Relaxed surfaces of AcInBiSb (P21/m)

Miller indices refer to the conventional cell with roughly a = 4.7 Å, b = 4.5 Å, c = 12.4 Å, beta = 99.4°. A slab's termination, or an adsorbate's site, needn't be the most stable one. Unless it was free, the lattice is the bulk crystal's, which may come from another functional.

A (11-2) slab (8 Ac, 8 Bi, 8 In and 8 Sb atoms), relaxed in r2SCAN:
32
Lattice="6.5487 0 0 -1.2143 13.36 0 0 0 25.7612" pbc="T T F"
Sb 1.716 3.571 8.269
In -0.383 5.77 8.335
Sb 0.333 8.549 8.341
Ac 3.643 9.551 8.258
Bi 2.093 12.746 8.385
Bi 5.346 12.715 8.394
In 3.156 6.018 8.637
Ac 4.999 2.525 8.799
Ac 0.446 10.825 10.975
In 2.25 7.265 11.22
Bi 0.034 0.583 11.293
Bi 3.372 0.556 11.302
Sb 5.089 4.82 11.333
In -0.685 7.592 11.361
Sb 3.682 9.798 11.504
Ac 1.792 3.772 11.701
Ac 3.82 12.092 14.06
Sb 1.93 6.066 14.257
In -0.252 8.272 14.4
Sb 0.523 11.044 14.428
Bi 0.243 1.921 14.469
Bi 3.455 1.948 14.459
In 3.362 8.598 14.541
Ac 5.165 5.039 14.786
Ac 0.613 13.339 16.962
In 2.456 9.846 17.124
Bi 0.266 3.149 17.367
Bi 3.519 3.118 17.376
Sb 5.279 7.315 17.42
In -0.553 10.094 17.426
Ac 1.969 6.313 17.503
Sb 3.896 12.293 17.492

A (110) slab (8 Ac, 8 Bi, 8 In and 8 Sb atoms), relaxed in r2SCAN with the first 12 atoms held:
32
Lattice="6.5487 0 0 -1.4919 12.4254 0 0 0 28.1858" pbc="T T F"
In 5.75 5.863 12.331
Bi 1.859 12.214 12.472
Bi -1.43 12.261 12.464
In 2.72 6.186 12.605
Sb 0.281 8.183 13.642
Ac 3.57 9.311 13.786
Ac 1.765 2.361 14.399
Sb 5.053 3.489 14.543
In 2.614 5.486 15.581
Bi -1.276 11.837 15.722
Bi 1.983 11.884 15.713
In -0.415 5.81 15.855
Sb 4.817 4.098 8.02
Ac 1.58 3.038 8.179
In 2.346 6.163 9.111
Bi 0.083 0.067 9.316
Bi 3.172 0.103 9.289
In -0.756 6.374 9.375
Sb 3.416 8.475 10.401
Ac 0.174 9.598 10.574
Ac 4.92 2.709 11.137
Sb 1.66 3.842 11.343
Sb 3.674 7.83 16.843
Ac 0.415 8.964 17.048
Ac 5.161 2.074 17.612
Sb 1.919 3.197 17.785
In -0.458 5.298 18.81
Bi -1.297 11.605 18.87
Bi 2.162 11.569 18.897
In 2.989 5.51 19.075
Ac 3.755 8.634 20.006
Sb 0.517 7.574 20.166

A (11-1) slab (16 Ac, 16 Bi, 16 In and 16 Sb atoms), relaxed in r2SCAN:
64
Lattice="6.5487 0 0 -2.7062 24.959 0 0 0 28.7632" pbc="T T F"
Bi -1.265 12.178 8.116
Bi 2.076 12.23 8.101
Sb 1.697 3.741 8.929
Sb 3.667 16.278 8.869
Ac 0.404 15.138 9.131
Ac 4.999 2.77 9.342
In 5.752 6.028 9.463
In 1.619 18.393 9.479
In 2.667 6.279 9.738
In -1.381 18.534 9.813
Ac 3.613 9.694 10.003
Sb 0.293 8.593 10.108
Sb 2.271 21.116 10.108
Ac -0.98 22.08 10.225
Bi 0.127 0.166 11.045
Bi 3.398 0.154 11.049
Bi -1.227 12.678 11.146
Bi 2.032 12.705 11.141
Sb 0.479 16.784 12.147
Sb 5.08 4.354 12.209
Ac 1.785 3.195 12.29
Ac 3.737 15.688 12.275
In 4.16 19.207 12.559
In 2.4 6.612 12.719
In -0.572 7.041 12.781
In 1.225 19.465 12.847
Ac 0.454 10.262 13.21
Ac 2.354 22.701 13.211
Sb 3.687 9.13 13.383
Sb -0.953 21.588 13.455
Bi 0.199 0.659 14.235
Bi 3.417 0.703 14.222
Bi 2.195 13.225 14.541
Bi -1.136 13.268 14.528
Sb 3.859 17.299 15.308
Sb 1.925 4.798 15.381
Ac 5.158 3.666 15.553
Ac 0.552 16.186 15.552
In 1.681 19.422 15.916
In -0.365 6.887 15.982
In 3.211 7.316 16.044
In -1.254 19.68 16.204
Ac 3.827 10.733 16.473
Ac -0.831 23.198 16.489
Sb 0.532 9.574 16.555
Sb 2.427 22.103 16.617
Bi 0.29 1.25 17.617
Bi 3.58 1.222 17.622
Bi -1.064 13.762 17.718
Bi 2.214 13.774 17.715
Ac 3.886 16.807 18.538
Sb 5.319 5.334 18.655
Sb 0.635 17.77 18.655
Ac 1.999 4.233 18.76
In 4.287 20.353 18.95
In 2.945 7.648 19.025
In -0.14 7.899 19.3
In 1.287 20.493 19.284
Ac 0.612 11.158 19.422
Ac 2.502 23.748 19.633
Sb 3.915 10.186 19.834
Sb -0.761 22.609 19.895
Bi 0.328 1.75 20.647
Bi 3.536 1.698 20.662

A (001) slab (2 Ac, 2 Bi, 2 In and 2 Sb atoms), relaxed in r2SCAN with the first 4 atoms held:
8
Lattice="4.5315 0 0 0 4.7278 0 0 0 26.0396" pbc="T T F"
Sb 1.133 3.542 10.356
Ac 3.399 1.197 11.493
Bi 3.399 3.556 14.225
Bi 1.133 1.172 14.271
In 1.133 1.175 8.006
In 3.399 3.54 8.047
Ac 1.133 3.543 17.092
Sb 3.399 1.179 17.849
